Relaxed crystal structures

LiSrTeF (P4/nmm), relaxed in r2SCAN:
{"group": "P4/nmm", "origin": 2, "cell": {"a": 4.318, "c": 9.49}, "sites": [["Sr", "2c", 0.25, 0.25, 0.1364], ["F", "2a", 0.75, 0.25, 0], ["Li", "2b", 0.75, 0.25, 0.5], ["Te", "2c", 0.25, 0.25, 0.6822]]}

Sr6Sn2OF (Fm-3m), relaxed in r2SCAN:
{"group": "Fm-3m", "cell": {"a": 10.356}, "sites": [["Sr", "24e", 0.244, 0, 0], ["Sn", "8c", 0.25, 0.25, 0.25], ["O", "4a", 0, 0, 0], ["F", "4b", 0.5, 0.5, 0.5]]}

Sr4Be3Ge3F2 (R3m), relaxed in r2SCAN:
{"group": "R3m", "cell": {"a": 4.072, "c": 51.546}, "sites": [["Sr", "3a", 0, 0, 0.0452], ["Sr", "3a", 0, 0, 0.9565], ["Sr", "3a", 0, 0, 0.134], ["Sr", "3a", 0, 0, 0.8672], ["F", "3a", 0, 0, 0.1831], ["F", "3a", 0, 0, 0.8181], ["Be", "3a", 0, 0, 0.7559], ["Be", "3a", 0, 0, 0.2456], ["Be", "3a", 0, 0, 0.3342], ["Ge", "3a", 0, 0, 0.4229], ["Ge", "3a", 0, 0, 0.5784], ["Ge", "3a", 0, 0, 0.6677]]}

Li3Sr4As3F2 (R3m), relaxed in r2SCAN:
{"group": "R3m", "cell": {"a": 4.396, "c": 47.141}, "sites": [["Sr", "3a", 0, 0, 0.0447], ["Sr", "3a", 0, 0, 0.955], ["Sr", "3a", 0, 0, 0.1319], ["Sr", "3a", 0, 0, 0.8663], ["F", "3a", 0, 0, 0.1842], ["F", "3a", 0, 0, 0.8142], ["Li", "3a", 0, 0, 0.7565], ["Li", "3a", 0, 0, 0.2404], ["Li", "3a", 0, 0, 0.335], ["As", "3a", 0, 0, 0.4217], ["As", "3a", 0, 0, 0.5765], ["As", "3a", 0, 0, 0.6673]]}

SrBeAsF (P4/nmm), relaxed in r2SCAN:
{"group": "P4/nmm", "origin": 2, "cell": {"a": 3.918, "c": 9.034}, "sites": [["Sr", "2c", 0.25, 0.25, 0.163], ["F", "2a", 0.75, 0.25, 0], ["Be", "2b", 0.75, 0.25, 0.5], ["As", "2c", 0.25, 0.25, 0.6449]]}

SrBeGe (P-6m2), relaxed in r2SCAN:
{"group": "P-6m2", "cell": {"a": 4.06, "c": 4.628}, "sites": [["Sr", "1a", 0, 0, 0], ["Be", "1d", "1/3", "2/3", 0.5], ["Ge", "1f", "2/3", "1/3", 0.5]]}

Sr4Be3Si3F2 (R3m), relaxed in r2SCAN:
{"group": "R3m", "cell": {"a": 4.042, "c": 51.604}, "sites": [["Sr", "3a", 0, 0, 0.045], ["Sr", "3a", 0, 0, 0.9564], ["Sr", "3a", 0, 0, 0.1338], ["Sr", "3a", 0, 0, 0.8673], ["F", "3a", 0, 0, 0.183], ["F", "3a", 0, 0, 0.8181], ["Be", "3a", 0, 0, 0.7557], ["Be", "3a", 0, 0, 0.2455], ["Be", "3a", 0, 0, 0.3341], ["Si", "3a", 0, 0, 0.4227], ["Si", "3a", 0, 0, 0.5785], ["Si", "3a", 0, 0, 0.6675]]}

SrFeAsF (P4/nmm), relaxed in r2SCAN:
{"group": "P4/nmm", "origin": 2, "cell": {"a": 4.045, "c": 8.977}, "sites": [["Sr", "2c", 0.25, 0.25, 0.158], ["F", "2a", 0.75, 0.25, 0], ["Fe", "2b", 0.75, 0.25, 0.5], ["As", "2c", 0.25, 0.25, 0.6552]]}
